Relaxed structures: R-3m Ti5Al2C3(0001) on P63/mmc Ti(0001)

1 cell of Ti5Al2C3(0001) on 1 of Ti(0001), with [2-1-10] along [11-20]; the film is strained by −4.3% and −4.3% in the plane and +2.3% along its normal. The learned potential PET-MAD placed the film on the substrate, for up to three pairs of terminations. DFT then relaxed up to 6 Å on each side of the interface, with the rest of the substrate held and the rest of the film rigid, and the same atoms of each slab alone.

The interface (2 Al, 3 C and 10 Ti atoms), relaxed in r2SCAN+rVV10:
15
Lattice="2.93 0 0 -1.465 2.5375 0 0 0 40.32" pbc="T T F"
Ti 1.456 0.847 7.297
Ti 0 1.69 9.468
Ti 1.465 0.846 11.827
Ti 0.001 1.687 14.132
Ti 1.467 0.837 16.414
Ti 0.016 1.671 18.88
C -1.446 2.515 20.035
Ti 1.484 0.823 21.328
C 0.017 1.67 22.65
Ti -1.445 2.514 23.769
Al 1.484 0.823 26.082
Ti -1.444 2.515 28.362
C 0.021 1.668 29.542
Ti 1.486 0.823 30.734
Al -1.44 2.516 33.001

The strained slab of R-3m Ti5Al2C3(0001) alone (2 Al, 3 C and 5 Ti atoms), relaxed in r2SCAN+rVV10:
10
Lattice="2.93 0 0 -1.465 2.5375 0 0 0 28" pbc="T T F"
Ti 0.015 1.669 6.98
C -1.446 2.513 8.078
Ti 1.484 0.822 9.404
C 0.016 1.669 10.713
Ti -1.447 2.513 11.834
Al 1.482 0.823 14.147
Ti -1.446 2.514 16.427
C 0.02 1.668 17.607
Ti 1.484 0.822 18.799
Al -1.442 2.515 21.066

The interface (2 Al, 3 C and 10 Ti atoms), relaxed in r2SCAN+rVV10:
15
Lattice="2.93 0 0 -1.465 2.5375 0 0 0 40.32" pbc="T T F"
Ti 1.456 0.847 7.378
Ti 0 1.69 9.549
Ti 1.465 0.846 11.909
Ti 0.003 1.679 14.225
Ti 1.481 0.817 16.473
Al 1.475 2.507 18.785
Ti 1.473 0.814 21.101
C 0.01 1.659 22.22
Ti 1.474 2.504 23.532
C 1.473 0.813 24.836
Ti 0.008 1.659 25.967
Al 1.472 2.506 28.28
Ti 0.009 1.659 30.563
C 1.475 0.812 31.74
Ti 1.475 2.502 32.935

The strained slab of R-3m Ti5Al2C3(0001) alone (2 Al, 3 C and 5 Ti atoms), relaxed in r2SCAN+rVV10:
10
Lattice="2.93 0 0 -1.465 2.5375 0 0 0 28" pbc="T T F"
Al 1.479 2.49 6.946
Ti 1.482 0.796 9.227
C 0.018 1.642 10.358
Ti 1.482 2.488 11.66
C 1.48 0.798 12.968
Ti 0.015 1.644 14.098
Al 1.479 2.491 16.412
Ti 0.016 1.644 18.695
C 1.482 0.796 19.872
Ti 1.482 2.486 21.067

The interface (2 Al, 3 C and 10 Ti atoms), relaxed in r2SCAN+rVV10:
15
Lattice="2.93 0 0 -1.465 2.5375 0 0 0 40.32" pbc="T T F"
Ti 1.456 0.847 7.385
Ti 0 1.69 9.556
Ti 1.465 0.846 11.916
Ti 0.001 1.686 14.229
Ti 1.479 0.826 16.479
Al 1.474 2.518 18.787
Ti 1.477 0.822 21.091
C 0.013 1.667 22.271
Ti 1.478 2.513 23.449
Al 1.484 0.816 25.757
Ti -1.444 2.508 28.069
C 0.021 1.662 29.201
Ti 1.483 0.817 30.506
C -1.446 2.506 31.85
Ti 0.017 1.662 32.971

The strained slab of R-3m Ti5Al2C3(0001) alone (2 Al, 3 C and 5 Ti atoms), relaxed in r2SCAN+rVV10:
10
Lattice="2.93 0 0 -1.465 2.5375 0 0 0 28" pbc="T T F"
Al 1.467 2.51 6.919
Ti 1.472 0.815 9.187
C 0.006 1.661 10.377
Ti 1.469 2.508 11.547
Al 1.475 0.812 13.853
Ti 1.476 2.504 16.165
C 0.011 1.657 17.296
Ti 1.473 0.813 18.602
C 1.475 2.502 19.946
Ti 0.008 1.658 21.066
